Relaxed structures from a DFT study of interstitial H in amorphous In-Ga oxide (In:Ga = 1:1)

They can include metastable forms and reference structures, such as a clean host or a free molecule. Learned potentials proposed many of the starting structures, and made any amorphous part.

A periodic cell (Ga36HIn36O108, charge +1), relaxed in r2SCAN:
181
Lattice="13.3057 0 0 0 13.3057 0 0 0 13.3057" pbc="T T T"
O 2.416 2.621 0.004
In 11 12.916 0.004
In 8.751 6.264 0.057
O 11.62 10.86 0.105
O 8.299 3.873 0.278
O 10.255 7.726 0.309
O 2.189 5.835 0.443
In 0.515 1.611 0.559
O 5.268 2.701 0.586
In 5.967 8.294 0.721
O 6.692 5.998 0.791
Ga 11.846 4.118 0.859
O 5.995 10.397 0.884
In 2.889 7.591 1.077
Ga 9.324 2.557 1.205
O 12.585 5.719 1.331
Ga 2.254 11.001 1.316
Ga 7.857 13.29 1.326
Ga 3.568 2.813 1.444
O 9.437 12.44 1.419
O 12.055 0.613 1.512
In 12.926 9.637 1.57
O 1.861 9.233 1.655
O 9.297 9.631 1.826
O 0.015 3.23 1.931
O 10.572 3.549 2.024
In 1.167 5.046 2.024
O 8.048 1.658 2.071
O 0.577 11.377 2.078
O 1.243 0.732 2.343
O 9.124 6.29 2.326
O 4.635 7.766 2.286
O 6.383 13.021 2.335
O 4.015 1.404 2.547
Ga 9.882 8.003 2.491
O 3.472 11.819 2.451
O 2.875 3.993 2.643
O 11.771 8.23 2.634
Ga 9.716 11.179 2.73
Ga 12.815 12.712 2.664
In 6.046 1.831 2.833
In 7.117 5.396 2.761
In 5.519 11.211 2.861
Ga 2.812 0.139 3.146
O 5.613 3.941 3.087
O 11.444 11.404 3.309
O 1.061 6.694 3.392
In 13.164 2.075 3.7
O 8.27 3.898 3.705
O 6.21 9.366 3.697
Ga 12.61 7.123 3.842
In 10.176 4.628 3.853
Ga 4.063 4.379 4.006
O 8.333 11.312 3.951
Ga 5.083 7.794 4.1
O 11.994 5.443 4.184
O 6.585 6.682 4.329
O 9.274 8.453 4.276
O 12.703 0.146 4.355
O 3.761 6.164 4.428
Ga 7.79 9.604 4.59
O 6.803 1.55 4.769
O 11.458 2.915 4.821
O 2.434 0.324 4.895
O 1.038 3.235 4.931
Ga 2.099 6.722 4.947
O 5.763 12.11 4.866
In 7.687 13.007 5.04
Ga 11.509 12.053 5.141
Ga 7.643 3.092 5.251
O 12.098 7.954 5.439
O 10.044 13.278 5.392
O 3.999 3.266 5.46
O 1.578 8.441 5.527
O 9.098 5.638 5.637
Ga 10.447 8.703 5.716
O 4.468 8.379 5.772
O 10.495 10.525 5.802
Ga 10.586 1.665 5.864
In 12.938 4.446 5.859
Ga 7.303 6.007 5.869
O 2.998 11.128 5.934
In 2.398 2.081 6.116
O 6.597 4.314 6.136
Ga 2.97 9.381 6.21
O 9.017 2.577 6.324
O 1.057 5.975 6.262
O 7.813 9.733 6.405
O 12.755 11.773 6.469
In 4.614 12.294 6.507
In 1.408 12.498 6.489
O 0.755 1.16 7.083
In 0.172 7.839 7.05
O 7.853 12.842 7.124
In 4.85 3.959 7.243
O 11.606 5.469 7.184
In 9.238 11.302 7.231
Ga 9.873 5.981 7.253
O 9.723 7.847 7.281
O 3.228 0.265 7.358
O 6.86 6.884 7.436
O 11.231 2.021 7.607
O 3.799 5.715 7.638
In 4.656 7.54 7.797
O 0.261 3.904 7.969
Ga 7.658 8.703 7.966
O 2.872 8.792 8.012
O 3.1 3.024 8.11
Ga 13.002 2.116 8.175
O 12.272 9.155 8.206
O 1.154 11.124 8.196
Ga 12.533 11.064 8.25
In 9.427 2.777 8.385
O 5.547 11.896 8.366
O 5.842 9.066 8.466
In 2.126 4.912 8.631
O 9.077 4.898 8.6
O 10.812 11.772 8.57
Ga 6.905 13.236 8.681
O 5.47 1.213 8.801
Ga 12.367 5.395 8.858
O 0.565 6.527 8.851
O 8.826 10.006 8.857
O 6.004 4.173 9.02
O 7.892 1.675 9.146
In 3.399 1.173 9.213
In 10.454 8.507 9.248
Ga 2.078 9.964 9.226
In 7.237 5.797 9.433
Ga 5.266 10.484 9.47
Ga 6.308 2.548 9.734
O 11.044 6.544 9.72
O 8.188 7.723 9.666
O 13.022 1.407 9.856
O 12.08 4.125 10.187
O 3.53 10.658 10.158
O 7.717 12.626 10.238
O 2.839 6.558 10.267
In 9.621 11.474 10.321
O 12.944 11.611 10.275
O 9.824 2.794 10.532
O 5.731 6.975 10.455
Ga 1.173 7.248 10.517
O 1.043 9.054 10.479
O 2.261 13.244 10.547
O 1.764 3.932 10.651
In 10.078 4.94 10.732
Ga 0.419 13.201 10.676
O 4.132 2.149 10.984
Ga 6.97 8.306 10.968
O 10.792 9.596 11.016
O 6.201 9.978 10.973
O 10.407 13.253 11.247
In 8.543 1.068 11.306
In 11.55 1.887 11.3
Ga 0.163 4.371 11.403
O 8.038 5.322 11.43
O 6.81 2.503 11.521
Ga 4.213 6.581 11.461
Ga 3.166 11.905 11.526
O 0.117 6.195 11.599
In 12.805 10.11 11.647
Ga 3.138 3.485 11.786
O 4.45 4.8 11.996
O 4.827 12.533 11.992
O 8.695 11.098 12.2
O 12.988 0.461 12.307
In 5.351 1.164 12.445
In 6.647 11.412 12.416
O 12.704 3.232 12.67
H 8.687 3.773 12.7
O 7.659 8.175 12.694
In 6.32 4.292 12.761
O 10.658 5.181 12.765
O 4.295 7.834 12.796
O 2.06 11.387 12.846
O 7.23 0.167 12.9
In 12.074 6.889 13.041
In 9.763 9.632 13.032
O 9.962 1.647 13.056
O 13.142 8.636 13.059

A periodic cell (Ga36HIn36O108, charge +1), relaxed in HSE06:
181
Lattice="13.3057 0 0 0 13.3057 0 0 0 13.3057" pbc="T T T"
O 2.392 2.623 0.036
In 8.716 6.284 0.036
In 11.003 12.921 0.01
O 11.63 10.877 0.089
O 8.284 3.874 0.235
O 10.234 7.735 0.228
O 2.19 5.849 0.47
In 0.502 1.617 0.573
O 5.241 2.658 0.577
In 5.935 8.299 0.706
O 6.662 5.949 0.789
Ga 11.829 4.129 0.853
O 5.984 10.394 0.895
In 2.89 7.598 1.081
Ga 9.305 2.579 1.166
Ga 7.853 0.003 1.307
O 12.593 5.715 1.315
Ga 2.249 11.01 1.329
O 9.427 12.448 1.409
O 12.066 0.594 1.502
Ga 3.558 2.784 1.463
O 1.854 9.236 1.628
In 12.936 9.623 1.556
O 9.331 9.65 1.811
O 0.001 3.23 1.945
O 8.021 1.685 2.026
O 10.545 3.562 2.007
In 1.166 5.039 2.016
O 0.562 11.361 2.086
O 1.244 0.733 2.345
O 9.064 6.347 2.262
O 4.634 7.792 2.282
O 6.392 13.022 2.33
Ga 9.86 8.017 2.488
O 3.463 11.816 2.479
O 4.016 1.401 2.587
O 2.869 3.984 2.646
O 11.759 8.218 2.604
Ga 9.711 11.197 2.727
Ga 12.807 12.704 2.67
In 6.046 1.821 2.844
In 7.121 5.397 2.756
In 5.518 11.226 2.865
O 5.616 3.93 3.091
Ga 2.802 0.138 3.168
O 11.427 11.425 3.323
O 1.036 6.687 3.38
In 13.183 2.069 3.707
O 8.273 3.92 3.718
O 6.2 9.391 3.721
Ga 12.584 7.108 3.823
In 10.198 4.543 3.893
Ga 4.062 4.382 4
O 8.34 11.32 3.96
Ga 5.089 7.801 4.092
O 11.97 5.436 4.194
O 12.688 0.161 4.343
O 6.574 6.671 4.323
O 9.268 8.473 4.27
O 3.742 6.169 4.41
Ga 7.786 9.62 4.6
O 6.847 1.546 4.753
O 11.455 2.901 4.809
O 2.395 0.336 4.908
Ga 2.084 6.741 4.922
O 5.766 12.13 4.873
O 1.016 3.206 4.973
Ga 11.508 12.064 5.15
In 7.692 13 5.057
Ga 7.647 3.098 5.26
O 12.086 7.957 5.413
O 10.048 13.286 5.404
O 3.978 3.298 5.477
O 1.579 8.454 5.53
O 9.097 5.634 5.646
Ga 10.44 8.707 5.711
O 4.453 8.377 5.759
O 10.506 10.527 5.82
Ga 10.588 1.666 5.871
In 12.95 4.458 5.863
Ga 7.305 6.004 5.864
O 3.011 11.138 5.958
In 2.413 2.08 6.136
O 6.586 4.314 6.126
O 1.023 6.007 6.223
Ga 2.967 9.39 6.215
O 9.032 2.595 6.327
O 7.828 9.721 6.414
O 12.766 11.803 6.471
In 4.633 12.277 6.522
In 1.426 12.507 6.515
In 0.156 7.84 7.02
O 7.867 12.816 7.127
O 0.812 1.156 7.156
In 4.843 3.998 7.243
O 11.602 5.435 7.185
In 9.25 11.285 7.247
Ga 9.878 5.976 7.258
O 9.743 7.84 7.277
O 3.283 0.284 7.352
O 6.855 6.882 7.426
O 11.253 2.038 7.597
O 3.79 5.729 7.673
In 4.662 7.546 7.765
O 0.289 3.913 7.976
Ga 7.656 8.697 7.978
O 2.903 8.811 8.013
O 3.133 3.032 8.135
Ga 13.018 2.129 8.188
O 12.283 9.151 8.185
O 1.155 11.107 8.183
Ga 12.541 11.062 8.235
In 9.458 2.79 8.386
O 5.571 11.876 8.362
O 5.841 9.052 8.474
O 9.083 4.894 8.601
O 10.822 11.752 8.58
In 2.143 4.899 8.69
Ga 6.927 13.22 8.687
O 0.574 6.529 8.838
O 5.499 1.175 8.885
Ga 12.377 5.405 8.851
O 8.846 9.988 8.857
O 6.031 4.166 8.998
O 7.925 1.684 9.124
In 3.422 1.175 9.216
In 10.47 8.511 9.235
Ga 2.082 9.963 9.225
In 7.245 5.796 9.442
Ga 5.259 10.473 9.471
Ga 6.361 2.553 9.713
O 11.037 6.548 9.695
O 8.163 7.724 9.663
O 13.003 1.41 9.863
O 12.084 4.146 10.18
O 3.527 10.669 10.154
O 7.774 12.637 10.219
O 2.819 6.529 10.294
In 9.632 11.466 10.325
O 12.983 11.616 10.279
O 9.848 2.788 10.529
O 5.725 6.948 10.466
Ga 1.162 7.245 10.51
O 1.048 9.049 10.473
O 2.268 13.24 10.529
O 1.752 3.931 10.682
In 10.095 4.946 10.733
Ga 0.429 13.216 10.68
O 4.09 2.119 11.018
Ga 6.944 8.296 10.966
O 10.811 9.61 10.991
O 6.188 9.973 10.976
In 8.559 1.064 11.299
In 11.551 1.877 11.313
O 10.411 13.237 11.27
Ga 0.146 4.381 11.412
O 8.077 5.33 11.412
O 6.81 2.501 11.512
Ga 4.209 6.556 11.468
Ga 3.175 11.915 11.526
O 0.1 6.205 11.598
In 12.804 10.111 11.626
Ga 3.121 3.462 11.813
O 4.439 4.777 12.006
O 4.842 12.521 11.99
O 8.672 11.039 12.173
O 13.001 0.483 12.308
In 5.364 1.15 12.41
In 6.641 11.386 12.434
H 8.652 3.816 12.648
O 12.691 3.239 12.675
O 7.592 8.142 12.7
In 6.283 4.257 12.804
O 10.659 5.183 12.764
O 4.276 7.817 12.795
O 7.235 0.147 12.878
O 2.095 11.416 12.867
O 9.958 1.641 13.048
In 12.058 6.89 13.044
O 13.106 8.647 13.044
In 9.812 9.659 13.03

A periodic cell (Ga36HIn36O108, charge +1), relaxed in r2SCAN:
181
Lattice="13.3057 0 0 0 13.3057 0 0 0 13.3057" pbc="T T T"
O 11.593 10.835 0.068
In 8.766 6.162 0.158
O 10.231 7.677 0.264
O 2.23 5.822 0.411
In 0.54 1.595 0.541
O 5.271 2.692 0.58
O 8.07 4.159 0.74
In 5.983 8.292 0.827
Ga 11.86 4.081 0.864
O 6.641 6.226 0.854
O 5.963 10.399 0.885
In 2.894 7.597 1.048
Ga 9.199 2.742 1.08
Ga 7.895 0.017 1.301
O 12.608 5.695 1.318
Ga 2.252 10.996 1.293
Ga 3.584 2.798 1.44
O 9.45 12.427 1.368
O 12.072 0.603 1.482
In 12.919 9.635 1.51
O 1.825 9.228 1.579
O 9.321 9.609 1.815
O 0.04 3.215 1.919
O 8.063 1.684 2.019
O 10.572 3.505 2.002
In 1.196 5.035 1.99
O 0.572 11.371 2.042
O 1.252 0.721 2.332
O 4.534 7.848 2.339
O 6.422 13.013 2.316
O 9.216 6.27 2.393
O 3.468 11.804 2.437
O 4.032 1.384 2.537
Ga 9.921 7.99 2.493
O 2.886 3.978 2.638
O 11.804 8.216 2.602
Ga 12.834 12.713 2.646
In 7.16 5.295 2.673
Ga 9.748 11.182 2.679
In 6.077 1.823 2.803
In 5.518 11.214 2.842
Ga 2.822 0.129 3.131
O 5.619 3.908 3.088
O 11.458 11.405 3.296
O 1.089 6.663 3.384
O 6.243 9.332 3.619
In 13.152 2.081 3.69
O 8.283 3.887 3.761
In 10.185 4.63 3.804
Ga 12.637 7.105 3.812
O 8.359 11.332 3.886
Ga 4.082 4.354 4.001
Ga 5.102 7.755 4.107
O 12.001 5.443 4.199
O 12.719 0.141 4.34
O 6.601 6.63 4.292
O 9.311 8.463 4.267
O 3.79 6.129 4.457
Ga 7.828 9.617 4.472
O 6.791 1.542 4.765
O 11.464 2.918 4.824
O 5.772 12.096 4.833
O 2.461 0.299 4.888
O 1.03 3.23 4.931
Ga 2.12 6.678 4.941
In 7.696 13.004 5.001
Ga 11.508 12.06 5.123
Ga 7.623 3.085 5.268
O 12.149 7.969 5.407
O 10.047 13.278 5.362
O 4.008 3.242 5.458
O 1.632 8.4 5.524
O 9.12 5.64 5.64
Ga 10.498 8.706 5.69
Ga 10.579 1.664 5.848
Ga 7.328 6.005 5.843
O 4.54 8.355 5.808
O 10.501 10.527 5.801
In 12.922 4.439 5.873
O 3.005 11.102 5.921
In 2.389 2.068 6.096
O 6.616 4.326 6.193
Ga 3.022 9.353 6.196
O 9.004 2.551 6.324
O 1.087 5.939 6.277
O 7.751 9.843 6.275
O 12.732 11.808 6.485
In 4.603 12.312 6.454
In 1.409 12.484 6.476
In 0.206 7.806 7.032
O 0.756 1.146 7.079
O 7.883 12.871 7.094
In 4.843 3.935 7.242
O 11.623 5.532 7.211
O 9.73 7.863 7.25
In 9.216 11.295 7.212
O 3.217 0.244 7.348
Ga 9.869 5.985 7.256
O 6.981 6.927 7.472
O 11.219 2.004 7.592
O 3.803 5.699 7.653
Ga 7.576 8.785 7.741
In 4.623 7.523 7.877
O 0.234 3.892 7.965
O 2.88 8.79 8.011
O 3.08 3.012 8.09
Ga 12.986 2.101 8.158
O 12.313 9.143 8.171
O 1.158 11.114 8.173
Ga 12.542 11.059 8.241
O 5.588 11.895 8.292
In 9.399 2.77 8.36
O 5.855 9.049 8.482
In 2.095 4.892 8.595
O 9.061 4.909 8.61
O 10.767 11.65 8.586
Ga 6.918 13.274 8.64
O 5.449 1.214 8.76
O 8.736 9.878 8.78
Ga 12.336 5.435 8.906
O 0.569 6.524 8.868
O 5.952 4.168 9.048
O 7.841 1.713 9.147
In 3.383 1.171 9.192
In 10.504 8.542 9.17
Ga 2.075 9.964 9.216
In 7.219 5.751 9.438
Ga 5.267 10.527 9.425
O 13.015 1.398 9.843
Ga 6.227 2.537 9.777
O 10.988 6.551 9.773
O 8.333 7.654 10.026
O 3.532 10.689 10.118
O 12.1 4.136 10.208
O 12.94 11.604 10.237
O 7.751 12.637 10.178
O 2.877 6.59 10.276
In 9.581 11.463 10.328
O 5.734 6.996 10.407
O 9.864 2.747 10.453
Ga 1.2 7.248 10.533
O 1.041 9.056 10.467
O 2.26 13.26 10.537
O 1.813 3.942 10.647
H 8.788 7.196 10.748
Ga 0.417 13.193 10.656
In 10.077 4.838 10.794
O 4.197 2.172 10.938
O 6.173 10.041 10.945
O 10.747 9.595 10.969
Ga 6.842 8.357 11.064
In 8.548 1.092 11.293
In 11.559 1.872 11.309
O 10.406 13.239 11.262
Ga 0.204 4.353 11.407
O 8.051 5.333 11.444
O 6.833 2.504 11.54
Ga 4.235 6.57 11.49
Ga 3.171 11.916 11.508
O 0.143 6.179 11.599
In 12.757 10.097 11.611
Ga 3.199 3.499 11.779
O 4.535 4.798 12.002
O 4.827 12.548 11.972
O 8.664 11.087 12.187
O 13 0.44 12.292
In 5.363 1.165 12.459
In 6.623 11.412 12.451
O 12.74 3.206 12.662
O 7.657 8.264 12.708
In 6.419 4.28 12.789
O 10.68 5.117 12.794
O 4.342 7.852 12.79
O 2.069 11.403 12.826
O 7.234 0.153 12.877
O 9.896 1.736 13.002
In 12.065 6.852 13.024
O 13.105 8.613 13.004
In 9.69 9.578 13.003
O 2.451 2.61 13.283
In 11.006 12.912 13.298

A periodic cell (Ga36HIn36O108, charge +1), relaxed in HSE06:
181
Lattice="13.3057 0 0 0 13.3057 0 0 0 13.3057" pbc="T T T"
O 2.428 2.623 0.01
In 11.01 12.901 0.003
O 11.592 10.835 0.053
In 8.749 6.168 0.15
O 10.215 7.676 0.236
O 2.229 5.854 0.432
In 0.533 1.597 0.552
O 5.254 2.663 0.557
O 8.058 4.166 0.717
In 5.974 8.281 0.812
Ga 11.852 4.081 0.856
O 6.639 6.223 0.867
O 5.968 10.385 0.899
Ga 9.184 2.752 1.062
In 2.903 7.614 1.055
Ga 7.887 0.027 1.281
O 12.614 5.685 1.295
Ga 2.245 11.013 1.307
Ga 3.587 2.786 1.45
O 9.439 12.432 1.361
O 12.078 0.585 1.469
O 1.823 9.239 1.55
In 12.929 9.624 1.489
O 9.346 9.621 1.809
O 0.033 3.216 1.924
O 8.036 1.697 1.986
O 10.554 3.518 1.982
In 1.196 5.037 1.975
O 0.553 11.358 2.049
O 1.248 0.716 2.331
O 4.539 7.868 2.337
O 6.417 13.013 2.295
O 9.209 6.287 2.383
Ga 9.917 8 2.493
O 3.46 11.808 2.464
O 4.03 1.391 2.569
O 2.881 3.981 2.632
O 11.804 8.217 2.583
In 7.147 5.294 2.671
Ga 9.743 11.196 2.68
Ga 12.828 12.711 2.654
In 6.075 1.81 2.812
In 5.517 11.228 2.844
Ga 2.811 0.137 3.15
O 5.611 3.898 3.081
O 11.44 11.432 3.313
O 1.071 6.666 3.366
In 13.153 2.088 3.693
O 6.229 9.362 3.651
O 8.281 3.911 3.761
In 10.181 4.637 3.784
Ga 12.625 7.106 3.804
O 8.364 11.344 3.896
Ga 4.074 4.36 3.993
Ga 5.106 7.769 4.1
O 11.978 5.455 4.2
O 12.7 0.166 4.33
O 6.588 6.627 4.288
O 9.309 8.486 4.261
O 3.771 6.135 4.447
Ga 7.825 9.635 4.482
O 6.836 1.543 4.748
O 11.458 2.93 4.8
O 5.782 12.123 4.838
O 2.416 0.314 4.898
Ga 2.102 6.695 4.917
O 1.003 3.2 4.971
In 7.712 13.005 5.022
Ga 11.505 12.082 5.135
Ga 7.636 3.095 5.268
O 12.138 7.981 5.39
O 10.049 13.301 5.368
O 3.982 3.272 5.468
O 1.63 8.412 5.531
O 9.111 5.642 5.646
Ga 10.491 8.716 5.687
Ga 10.583 1.687 5.835
Ga 7.326 6.004 5.836
O 4.521 8.359 5.796
O 10.511 10.535 5.822
In 12.914 4.446 5.867
O 3.02 11.115 5.942
In 2.397 2.069 6.112
O 6.6 4.328 6.171
O 1.036 5.971 6.226
Ga 3.011 9.367 6.199
O 9.014 2.571 6.327
O 7.767 9.824 6.287
O 12.742 11.842 6.49
In 4.633 12.29 6.472
In 1.43 12.496 6.504
In 0.188 7.805 7.007
O 7.893 12.834 7.098
O 0.822 1.142 7.163
In 4.831 3.977 7.23
O 11.609 5.488 7.213
O 9.753 7.853 7.244
In 9.224 11.27 7.234
O 3.28 0.262 7.338
Ga 9.867 5.978 7.258
O 6.978 6.922 7.465
O 11.246 2.032 7.569
O 3.79 5.712 7.687
In 4.621 7.533 7.832
Ga 7.576 8.773 7.753
O 0.266 3.902 7.971
O 2.909 8.812 8.013
O 3.117 3.019 8.112
Ga 13.003 2.117 8.171
O 12.32 9.138 8.158
O 1.159 11.097 8.161
Ga 12.547 11.057 8.228
O 5.613 11.859 8.293
In 9.437 2.777 8.357
O 5.855 9.023 8.496
O 9.056 4.902 8.611
O 10.773 11.626 8.601
Ga 6.942 13.243 8.65
In 2.111 4.873 8.66
O 8.749 9.853 8.78
O 5.48 1.152 8.862
Ga 12.343 5.44 8.896
O 0.575 6.522 8.855
O 5.976 4.152 9.017
O 7.88 1.708 9.111
In 3.406 1.171 9.194
In 10.516 8.538 9.159
Ga 2.077 9.964 9.22
In 7.214 5.746 9.441
Ga 5.26 10.505 9.434
Ga 6.298 2.532 9.736
O 10.978 6.549 9.745
O 12.987 1.396 9.849
O 8.307 7.643 10.019
O 3.529 10.692 10.121
O 12.097 4.151 10.197
O 12.968 11.604 10.241
O 7.812 12.644 10.165
O 2.855 6.559 10.306
In 9.6 11.454 10.344
O 9.882 2.741 10.45
O 5.733 6.97 10.43
Ga 1.187 7.243 10.527
O 1.041 9.049 10.461
O 2.263 13.249 10.512
O 1.8 3.941 10.679
H 8.769 7.181 10.729
Ga 0.422 13.204 10.657
In 10.08 4.837 10.789
O 4.147 2.142 10.974
O 10.754 9.591 10.954
O 6.17 10.029 10.95
Ga 6.831 8.341 11.069
In 8.563 1.083 11.291
In 11.556 1.859 11.325
O 10.414 13.224 11.292
Ga 0.182 4.36 11.409
O 8.058 5.327 11.433
O 6.836 2.495 11.516
Ga 4.229 6.551 11.499
Ga 3.178 11.928 11.509
O 0.121 6.184 11.594
In 12.747 10.093 11.591
Ga 3.186 3.479 11.805
O 4.53 4.78 12.016
O 4.84 12.536 11.976
O 8.646 11.043 12.171
O 13.015 0.459 12.292
In 5.373 1.155 12.422
In 6.617 11.387 12.468
O 12.722 3.209 12.661
O 7.635 8.244 12.711
In 6.41 4.256 12.782
O 10.671 5.128 12.781
O 4.338 7.838 12.794
O 2.1 11.441 12.849
O 7.236 0.135 12.855
O 9.881 1.74 12.993
In 12.05 6.851 13.026
O 13.072 8.618 12.987
In 9.706 9.582 13.006

A periodic cell (Ga36HIn36O108, charge +1), relaxed in r2SCAN:
181
Lattice="13.3057 0 0 0 13.3057 0 0 0 13.3057" pbc="T T T"
In 11.034 12.863 0.007
In 8.751 6.217 0.102
O 11.607 10.819 0.081
O 10.252 7.708 0.315
O 2.233 5.803 0.448
In 0.531 1.602 0.555
O 5.256 2.704 0.564
O 8.053 4.192 0.715
In 5.962 8.29 0.731
O 6.624 6.244 0.8
Ga 11.851 4.099 0.872
O 5.978 10.389 0.888
Ga 9.156 2.763 1.049
In 2.87 7.598 1.059
O 12.607 5.695 1.342
Ga 2.254 11 1.297
Ga 3.579 2.8 1.449
O 9.473 12.443 1.419
Ga 7.888 13.276 1.371
O 12.055 0.609 1.488
In 12.924 9.643 1.544
O 1.828 9.239 1.622
O 9.304 9.629 1.815
O 0.021 3.214 1.927
O 8.015 1.691 1.957
O 10.544 3.498 1.966
In 1.193 5.023 2.02
O 0.572 11.393 2.032
O 1.25 0.731 2.343
O 4.545 7.891 2.3
O 9.195 6.273 2.371
O 3.471 11.806 2.448
O 4.046 1.346 2.492
Ga 9.903 7.999 2.478
O 6.5 12.973 2.491
In 7.154 5.297 2.625
O 11.794 8.225 2.612
O 2.864 3.937 2.674
Ga 9.743 11.165 2.723
Ga 12.828 12.72 2.654
In 6.067 1.832 2.8
In 5.503 11.172 2.867
Ga 2.818 0.132 3.149
O 5.599 3.914 3.063
O 11.466 11.403 3.302
O 1.077 6.681 3.369
In 13.155 2.078 3.703
O 8.275 3.869 3.718
O 6.256 9.335 3.666
In 10.168 4.64 3.779
Ga 12.623 7.102 3.814
Ga 4.079 4.362 4.013
O 8.39 11.3 3.974
Ga 5.103 7.764 4.061
O 11.999 5.424 4.161
O 6.581 6.61 4.237
O 12.721 0.145 4.346
O 9.307 8.46 4.264
O 3.772 6.144 4.422
Ga 7.817 9.593 4.574
O 6.77 1.539 4.758
O 11.458 2.905 4.832
O 2.447 0.336 4.902
O 1.035 3.222 4.943
Ga 2.11 6.711 4.923
O 5.736 12.028 4.881
In 7.623 12.981 4.981
Ga 11.53 12.059 5.134
Ga 7.624 3.076 5.233
O 12.124 7.939 5.414
O 10.072 13.262 5.436
O 4.008 3.261 5.479
O 1.593 8.43 5.503
O 9.111 5.633 5.603
O 4.486 8.379 5.734
Ga 10.486 8.712 5.687
In 12.933 4.446 5.844
Ga 7.309 5.997 5.794
O 10.542 10.524 5.809
Ga 10.582 1.663 5.88
O 2.977 11.127 5.932
In 2.396 2.092 6.136
O 6.615 4.307 6.144
O 1.07 5.965 6.242
Ga 2.982 9.375 6.177
O 8.98 2.531 6.315
O 7.825 9.749 6.385
O 12.773 11.794 6.47
In 4.595 12.284 6.505
In 1.415 12.516 6.5
In 0.193 7.822 7.031
O 0.755 1.173 7.137
O 7.833 12.854 7.088
O 11.63 5.493 7.168
Ga 9.893 6.002 7.198
O 9.745 7.862 7.245
In 9.248 11.334 7.185
In 4.884 3.939 7.259
O 3.24 0.281 7.363
O 6.878 6.885 7.377
O 11.194 2.089 7.636
O 3.848 5.7 7.673
In 4.686 7.54 7.735
Ga 7.673 8.703 7.929
O 0.274 3.911 7.984
O 2.889 8.79 7.985
O 3.126 3.026 8.129
Ga 12.973 2.136 8.2
O 12.308 9.17 8.172
Ga 12.548 11.078 8.238
O 1.166 11.152 8.215
In 9.353 2.844 8.329
O 5.857 9.061 8.441
O 5.525 11.893 8.359
O 9.117 4.954 8.584
O 10.818 11.776 8.557
In 2.164 4.914 8.663
Ga 6.905 13.204 8.655
O 5.528 1.218 8.792
Ga 12.41 5.38 8.83
O 0.606 6.52 8.845
O 8.84 10.014 8.816
O 6.094 4.118 9.018
In 3.433 1.178 9.217
In 10.482 8.55 9.181
Ga 2.081 9.949 9.203
O 7.993 1.638 9.272
In 7.243 5.805 9.404
Ga 5.26 10.467 9.45
O 8.21 7.719 9.626
O 11.142 6.629 9.68
Ga 6.351 2.511 9.793
O 12.922 1.424 9.885
O 3.524 10.661 10.137
O 12.06 4.153 10.191
O 7.684 12.527 10.201
O 2.849 6.529 10.298
In 9.645 11.431 10.298
O 12.924 11.62 10.277
O 9.802 3.034 10.547
O 5.76 6.972 10.457
Ga 1.184 7.236 10.528
O 1.044 9.043 10.458
O 2.238 13.28 10.54
O 1.781 3.909 10.669
In 10.132 5.177 10.741
Ga 0.388 13.22 10.667
Ga 7.005 8.302 10.948
O 6.199 9.961 10.946
O 4.195 2.173 10.967
O 10.773 9.592 10.991
H 8.975 3.061 11.06
O 10.401 13.255 11.261
In 8.447 0.805 11.41
In 11.492 1.9 11.375
Ga 0.166 4.358 11.396
O 8.062 5.318 11.413
Ga 4.246 6.584 11.473
Ga 3.147 11.913 11.494
O 6.892 2.446 11.576
O 0.128 6.18 11.612
In 12.795 10.089 11.625
Ga 3.18 3.501 11.798
O 4.815 12.532 11.949
O 4.521 4.797 11.992
O 8.708 11.159 12.205
O 12.971 0.451 12.313
In 6.614 11.348 12.421
In 5.314 1.151 12.477
O 7.728 8.26 12.649
O 12.699 3.218 12.667
In 6.406 4.298 12.759
O 10.684 5.19 12.773
O 4.279 7.862 12.78
O 2.061 11.401 12.829
O 9.814 1.757 12.936
O 7.146 0.073 12.974
O 13.157 8.624 13.033
In 9.684 9.588 13
In 12.09 6.885 13.075
O 2.436 2.607 13.299
